Relaxed structures from a DFT study of Ti(N(CH3)2) adsorbed on Si/Ti-terminated Ti5Si3(0001)

They can include metastable forms and reference structures, such as a clean host or a free molecule. Learned potentials proposed many of the starting structures, and made any amorphous part.

A slab (C2H6NSi36Ti55, net moment 3.7 μB), relaxed in rev-vdW-DF2 with the first 48 atoms held:
100
Lattice="12.894 0 0 -6.447 11.1665 0 0 0 25" pbc="T T F"
Si 6.447 0.807 6
Si 2.525 1.458 6
Si 10.369 1.458 6
Ti 0 1.858 6
Ti 4.838 2.793 6
Ti 8.056 2.793 6
Si 0 4.529 6
Si 3.922 5.18 6
Si 8.972 5.18 6
Ti 6.447 5.58 6
Ti -1.609 6.515 6
Ti 1.609 6.515 6
Si 6.447 8.251 6
Si -2.525 8.902 6
Si 2.525 8.902 6
Ti 0 9.303 6
Ti -4.838 10.237 6
Ti 4.838 10.237 6
Ti 4.298 0 7.276
Ti 8.596 0 7.276
Ti -2.149 3.722 7.276
Ti 2.149 3.722 7.276
Ti -4.298 7.444 7.276
Ti 4.298 7.444 7.276
Ti 1.609 0.929 8.552
Ti 11.285 0.929 8.552
Ti 6.447 1.864 8.552
Si 3.922 2.264 8.552
Si 8.972 2.264 8.552
Si 0 2.915 8.552
Ti 4.838 4.651 8.552
Ti 8.056 4.651 8.552
Ti 0 5.586 8.552
Si -2.525 5.987 8.552
Si 2.525 5.987 8.552
Si 6.447 6.637 8.552
Ti -1.609 8.373 8.552
Ti 1.609 8.373 8.552
Ti 6.447 9.308 8.552
Si -3.922 9.709 8.552
Si 3.922 9.709 8.552
Si 0 10.36 8.552
Ti 4.298 0 9.829
Ti 8.596 0 9.829
Ti -2.149 3.722 9.829
Ti 2.149 3.722 9.829
Ti -4.298 7.444 9.829
Ti 4.298 7.444 9.829
Si 6.438 0.764 11.101
Si 2.55 1.469 11.107
Si 10.338 1.479 11.097
Ti -0.001 1.825 11.089
Ti 4.854 2.803 11.065
Ti 8.017 2.793 11.075
Si 0.008 4.495 11.089
Si 3.889 5.196 11.085
Ti 6.444 5.538 11.062
Ti -1.575 6.526 11.074
Ti 1.584 6.536 11.083
Si 6.433 8.213 11.104
Si -2.517 8.927 11.051
Si 2.556 8.924 11.085
Ti 0.017 9.272 11.074
Ti -4.848 10.238 11.123
Ti 4.864 10.258 11.079
Si 9.001 5.172 11.167
Ti -4.255 7.474 12.378
Ti 8.595 0.001 12.54
Ti -2.114 3.706 12.539
Ti 2.152 3.729 12.546
Ti 4.255 7.458 12.522
Ti -2.178 11.133 12.555
Ti 4.899 4.618 13.419
Ti 1.611 0.918 13.484
Ti 11.296 0.933 13.472
Ti 6.457 1.865 13.463
Ti 0.03 5.59 13.457
Si 6.447 6.701 13.537
Ti -1.63 8.386 13.459
Ti 1.629 8.377 13.467
Ti 6.453 9.326 13.478
Si 8.968 2.288 13.65
Si -2.47 6.009 13.606
Si 3.953 2.271 13.655
Si 0.019 2.88 13.702
Ti 8.076 4.717 13.746
Si 2.516 5.995 13.69
Si 3.95 9.73 13.683
Si -0.002 10.33 13.659
Si -3.941 9.687 13.828
Ti 8.536 7.237 14.918
H 6.697 3.992 15.039
N 8.233 5.364 15.83
C 7.025 4.608 16.018
H 6.138 5.222 16.24
H 9.548 3.804 16.508
H -2.637 5.43 16.458
C 9.337 4.872 16.686
H 7.133 3.797 16.756
H 9.088 5.019 17.751

A slab (C2H6NSi36Ti55, net moment 2.8 μB), relaxed in rev-vdW-DF2 with the first 48 atoms held:
100
Lattice="12.894 0 0 -6.447 11.1665 0 0 0 25" pbc="T T F"
Si 6.447 0.807 6
Si 2.525 1.458 6
Si 10.369 1.458 6
Ti 0 1.858 6
Ti 4.838 2.793 6
Ti 8.056 2.793 6
Si 0 4.529 6
Si 3.922 5.18 6
Si 8.972 5.18 6
Ti 6.447 5.58 6
Ti -1.609 6.515 6
Ti 1.609 6.515 6
Si 6.447 8.251 6
Si -2.525 8.902 6
Si 2.525 8.902 6
Ti 0 9.303 6
Ti -4.838 10.237 6
Ti 4.838 10.237 6
Ti 4.298 0 7.276
Ti 8.596 0 7.276
Ti -2.149 3.722 7.276
Ti 2.149 3.722 7.276
Ti -4.298 7.444 7.276
Ti 4.298 7.444 7.276
Ti 1.609 0.929 8.552
Ti 11.285 0.929 8.552
Ti 6.447 1.864 8.552
Si 3.922 2.264 8.552
Si 8.972 2.264 8.552
Si 0 2.915 8.552
Ti 4.838 4.651 8.552
Ti 8.056 4.651 8.552
Ti 0 5.586 8.552
Si -2.525 5.987 8.552
Si 2.525 5.987 8.552
Si 6.447 6.637 8.552
Ti -1.609 8.373 8.552
Ti 1.609 8.373 8.552
Ti 6.447 9.308 8.552
Si -3.922 9.709 8.552
Si 3.922 9.709 8.552
Si 0 10.36 8.552
Ti 4.298 0 9.829
Ti 8.596 0 9.829
Ti -2.149 3.722 9.829
Ti 2.149 3.722 9.829
Ti -4.298 7.444 9.829
Ti 4.298 7.444 9.829
Si 6.454 0.775 11.088
Si 10.339 1.475 11.086
Ti 0.002 1.817 11.073
Ti 4.874 2.808 11.066
Ti 8.034 2.813 11.083
Si -0.012 4.494 11.092
Si 3.926 5.204 11.058
Si 9.007 5.202 11.092
Ti 6.463 5.554 11.077
Ti -1.58 6.537 11.083
Ti 1.604 6.514 11.126
Si 6.441 8.211 11.103
Si -2.556 8.924 11.096
Si 2.551 8.915 11.105
Ti -0.001 9.272 11.089
Ti -4.875 10.241 11.076
Ti 4.855 10.247 11.067
Si 2.556 1.454 11.156
Ti 2.177 3.741 12.39
Ti 8.594 0.007 12.543
Ti 10.724 3.733 12.53
Ti 4.278 7.418 12.55
Ti -4.294 7.452 12.541
Ti -2.124 11.162 12.539
Ti 11.335 0.889 13.42
Ti 6.486 1.864 13.458
Ti 4.83 4.685 13.46
Ti 8.071 4.656 13.469
Ti 0.006 5.596 13.47
Ti -1.616 8.386 13.476
Ti 1.6 8.363 13.478
Ti 6.446 9.338 13.459
Si 3.999 2.313 13.595
Si 0.004 2.931 13.584
Si 8.967 2.279 13.684
Si -2.495 6.007 13.679
Si 6.452 6.622 13.66
Si -3.947 9.739 13.665
Si 3.943 9.716 13.658
Si 0.012 10.325 13.698
Ti 1.664 1 13.768
Si 2.512 5.969 13.805
Ti 2.141 3.566 14.938
N 1.988 1.639 15.788
H 3.871 0.671 15.892
H 0.611 3.18 16.436
C 3.064 0.988 16.564
H -0.018 1.553 16.57
C 0.926 2.114 16.674
H 2.676 0.093 17.081
H 3.487 1.67 17.326
H 1.245 2.115 17.729

A slab (C2H6NSi36Ti55, net moment 4.4 μB), relaxed in rev-vdW-DF2 with the first 48 atoms held:
100
Lattice="12.894 0 0 -6.447 11.1665 0 0 0 25" pbc="T T F"
Si 6.447 0.807 6
Si 2.525 1.458 6
Si 10.369 1.458 6
Ti 0 1.858 6
Ti 4.838 2.793 6
Ti 8.056 2.793 6
Si 0 4.529 6
Si 3.922 5.18 6
Si 8.972 5.18 6
Ti 6.447 5.58 6
Ti -1.609 6.515 6
Ti 1.609 6.515 6
Si 6.447 8.251 6
Si -2.525 8.902 6
Si 2.525 8.902 6
Ti 0 9.303 6
Ti -4.838 10.237 6
Ti 4.838 10.237 6
Ti 4.298 0 7.276
Ti 8.596 0 7.276
Ti -2.149 3.722 7.276
Ti 2.149 3.722 7.276
Ti -4.298 7.444 7.276
Ti 4.298 7.444 7.276
Ti 1.609 0.929 8.552
Ti 11.285 0.929 8.552
Ti 6.447 1.864 8.552
Si 3.922 2.264 8.552
Si 8.972 2.264 8.552
Si 0 2.915 8.552
Ti 4.838 4.651 8.552
Ti 8.056 4.651 8.552
Ti 0 5.586 8.552
Si -2.525 5.987 8.552
Si 2.525 5.987 8.552
Si 6.447 6.637 8.552
Ti -1.609 8.373 8.552
Ti 1.609 8.373 8.552
Ti 6.447 9.308 8.552
Si -3.922 9.709 8.552
Si 3.922 9.709 8.552
Si 0 10.36 8.552
Ti 4.298 0 9.829
Ti 8.596 0 9.829
Ti -2.149 3.722 9.829
Ti 2.149 3.722 9.829
Ti -4.298 7.444 9.829
Ti 4.298 7.444 9.829
Si 2.555 1.473 11.093
Si 10.344 1.486 11.091
Ti 0.003 1.822 11.082
Ti 4.857 2.824 11.081
Ti 8.022 2.813 11.069
Si 0.002 4.488 11.091
Si 3.889 5.207 11.103
Si 9.001 5.198 11.085
Ti 6.446 5.56 11.066
Ti -1.581 6.526 11.085
Ti 1.576 6.515 11.077
Si 6.445 8.221 11.105
Si -2.557 8.914 11.089
Si 2.542 8.886 11.053
Ti -0.007 9.266 11.068
Ti 4.842 10.244 11.125
Ti -4.865 10.253 11.088
Si 6.428 0.783 11.162
Ti 2.16 11.124 12.391
Ti -2.128 3.738 12.528
Ti 2.154 3.714 12.542
Ti -4.29 7.44 12.543
Ti -2.175 11.157 12.537
Ti 4.285 7.481 12.551
Ti 7.995 4.626 13.419
Ti 1.626 0.927 13.476
Ti 11.283 0.921 13.473
Ti 4.857 4.641 13.459
Ti -0.003 5.565 13.47
Ti -1.625 8.342 13.455
Ti 1.641 8.376 13.459
Ti 6.446 9.316 13.479
Si 8.988 2.248 13.577
Si 0.001 10.285 13.588
Si 3.959 2.274 13.681
Si 0.003 2.875 13.679
Si -2.508 5.985 13.687
Si 2.505 5.996 13.657
Si 6.441 6.615 13.656
Si -3.956 9.714 13.695
Ti 6.473 1.781 13.767
Si 3.923 9.733 13.815
Ti 8.438 0.099 14.935
N 6.917 1.275 15.834
H -1.093 10.992 15.988
H 8.334 2.819 16.266
C 5.82 0.62 16.584
C 7.421 2.374 16.688
H 5.036 1.355 16.844
H 6.667 3.178 16.791
H 6.195 0.183 17.53
H 7.647 2.004 17.707

A slab (C2H6NSi36Ti55, net moment 2.6 μB), relaxed in rev-vdW-DF2 with the first 48 atoms held:
100
Lattice="12.894 0 0 -6.447 11.1665 0 0 0 25" pbc="T T F"
Si 6.447 0.807 6
Si 2.525 1.458 6
Si 10.369 1.458 6
Ti 0 1.858 6
Ti 4.838 2.793 6
Ti 8.056 2.793 6
Si 0 4.529 6
Si 3.922 5.18 6
Si 8.972 5.18 6
Ti 6.447 5.58 6
Ti -1.609 6.515 6
Ti 1.609 6.515 6
Si 6.447 8.251 6
Si -2.525 8.902 6
Si 2.525 8.902 6
Ti 0 9.303 6
Ti -4.838 10.237 6
Ti 4.838 10.237 6
Ti 4.298 0 7.276
Ti 8.596 0 7.276
Ti -2.149 3.722 7.276
Ti 2.149 3.722 7.276
Ti -4.298 7.444 7.276
Ti 4.298 7.444 7.276
Ti 1.609 0.929 8.552
Ti 11.285 0.929 8.552
Ti 6.447 1.864 8.552
Si 3.922 2.264 8.552
Si 8.972 2.264 8.552
Si 0 2.915 8.552
Ti 4.838 4.651 8.552
Ti 8.056 4.651 8.552
Ti 0 5.586 8.552
Si -2.525 5.987 8.552
Si 2.525 5.987 8.552
Si 6.447 6.637 8.552
Ti -1.609 8.373 8.552
Ti 1.609 8.373 8.552
Ti 6.447 9.308 8.552
Si -3.922 9.709 8.552
Si 3.922 9.709 8.552
Si 0 10.36 8.552
Ti 4.298 0 9.829
Ti 8.596 0 9.829
Ti -2.149 3.722 9.829
Ti 2.149 3.722 9.829
Ti -4.298 7.444 9.829
Ti 4.298 7.444 9.829
Si 6.458 0.771 11.092
Si 2.519 1.481 11.055
Si 10.334 1.48 11.092
Ti -0.017 1.831 11.076
Ti 4.845 2.793 11.125
Ti 8.025 2.814 11.08
Si 0.007 4.488 11.103
Si 3.895 5.193 11.105
Si 9 5.198 11.094
Ti 6.447 5.549 11.088
Ti -1.573 6.517 11.08
Ti 1.591 6.525 11.065
Si 6.441 8.218 11.089
Si 2.555 8.918 11.085
Ti 0 9.261 11.07
Ti -4.874 10.25 11.066
Ti 4.861 10.257 11.084
Si -2.557 8.898 11.163
Ti 4.268 0.03 12.39
Ti 8.618 0.008 12.528
Ti -2.152 3.732 12.541
Ti 2.173 3.692 12.55
Ti 8.574 7.426 12.537
Ti 4.299 7.454 12.543
Ti 1.555 8.33 13.42
Ti 11.269 0.935 13.47
Ti 1.624 0.953 13.462
Ti 6.44 1.869 13.472
Ti 4.845 4.645 13.478
Ti 8.063 4.665 13.477
Ti 0.001 5.615 13.458
Ti 6.412 9.313 13.456
Si -3.986 9.746 13.585
Si -0.007 10.381 13.579
Si 8.941 2.286 13.675
Si -0.001 2.895 13.658
Si -2.499 6.013 13.681
Si 2.504 5.992 13.654
Si 6.435 6.605 13.695
Si 3.929 9.724 13.687
Si 3.942 2.251 13.813
Ti -1.668 8.437 13.768
Ti -2.148 10.98 14.935
N -1.894 9.074 15.832
H -3.927 8.434 15.979
H 0.147 9.542 16.272
C -3.009 8.447 16.578
C -0.693 8.971 16.691
H -2.76 7.402 16.841
H -0.367 7.918 16.799
H -3.207 8.99 17.523
H -0.907 9.353 17.708

A slab (C2H6NSi36Ti55, net moment 2.8 μB), relaxed in rev-vdW-DF2 with the first 48 atoms held:
100
Lattice="12.894 0 0 -6.447 11.1665 0 0 0 25" pbc="T T F"
Si 6.447 0.807 6
Si 2.525 1.458 6
Si 10.369 1.458 6
Ti 0 1.858 6
Ti 4.838 2.793 6
Ti 8.056 2.793 6
Si 0 4.529 6
Si 3.922 5.18 6
Si 8.972 5.18 6
Ti 6.447 5.58 6
Ti -1.609 6.515 6
Ti 1.609 6.515 6
Si 6.447 8.251 6
Si -2.525 8.902 6
Si 2.525 8.902 6
Ti 0 9.303 6
Ti -4.838 10.237 6
Ti 4.838 10.237 6
Ti 4.298 0 7.276
Ti 8.596 0 7.276
Ti -2.149 3.722 7.276
Ti 2.149 3.722 7.276
Ti -4.298 7.444 7.276
Ti 4.298 7.444 7.276
Ti 1.609 0.929 8.552
Ti 11.285 0.929 8.552
Ti 6.447 1.864 8.552
Si 3.922 2.264 8.552
Si 8.972 2.264 8.552
Si 0 2.915 8.552
Ti 4.838 4.651 8.552
Ti 8.056 4.651 8.552
Ti 0 5.586 8.552
Si -2.525 5.987 8.552
Si 2.525 5.987 8.552
Si 6.447 6.637 8.552
Ti -1.609 8.373 8.552
Ti 1.609 8.373 8.552
Ti 6.447 9.308 8.552
Si -3.922 9.709 8.552
Si 3.922 9.709 8.552
Si 0 10.36 8.552
Ti 4.298 0 9.829
Ti 8.596 0 9.829
Ti -2.149 3.722 9.829
Ti 2.149 3.722 9.829
Ti -4.298 7.444 9.829
Ti 4.298 7.444 9.829
Si 6.453 0.774 11.089
Si 10.338 1.474 11.086
Ti -0.001 1.817 11.069
Ti 4.873 2.806 11.067
Ti 8.033 2.812 11.083
Si -0.012 4.493 11.092
Si 3.927 5.204 11.055
Si 9.006 5.202 11.092
Ti 6.464 5.552 11.076
Ti -1.579 6.535 11.081
Ti 1.602 6.515 11.124
Si 6.44 8.21 11.104
Si -2.553 8.92 11.093
Si 2.552 8.915 11.105
Ti 0 9.271 11.088
Ti -4.874 10.239 11.079
Ti 4.856 10.247 11.066
Si 2.556 1.453 11.163
Ti 2.18 3.751 12.39
Ti 8.594 0.008 12.543
Ti 10.722 3.733 12.528
Ti -4.294 7.453 12.541
Ti -2.126 11.148 12.537
Ti 4.273 7.415 12.551
Ti 11.338 0.887 13.42
Ti 6.483 1.87 13.456
Ti 4.822 4.676 13.462
Ti 8.073 4.657 13.47
Ti 0.008 5.592 13.472
Ti -1.615 8.388 13.476
Ti 1.603 8.367 13.478
Ti 6.447 9.336 13.459
Si 3.986 2.301 13.586
Si 0.006 2.937 13.576
Si 8.966 2.279 13.685
Si -2.493 6.009 13.678
Si 6.449 6.618 13.657
Si -3.948 9.736 13.68
Si 3.944 9.714 13.656
Si 0.013 10.328 13.696
Ti 1.667 0.993 13.769
Si 2.505 5.974 13.813
Ti 2.146 3.538 14.933
N 1.886 1.632 15.834
H 3.923 1.007 15.989
H -0.162 2.079 16.262
C 3.002 1.014 16.585
C 0.683 1.521 16.689
H 0.372 0.464 16.804
H -3.688 11.135 16.849
H 3.192 1.56 17.529
H 0.888 1.914 17.704
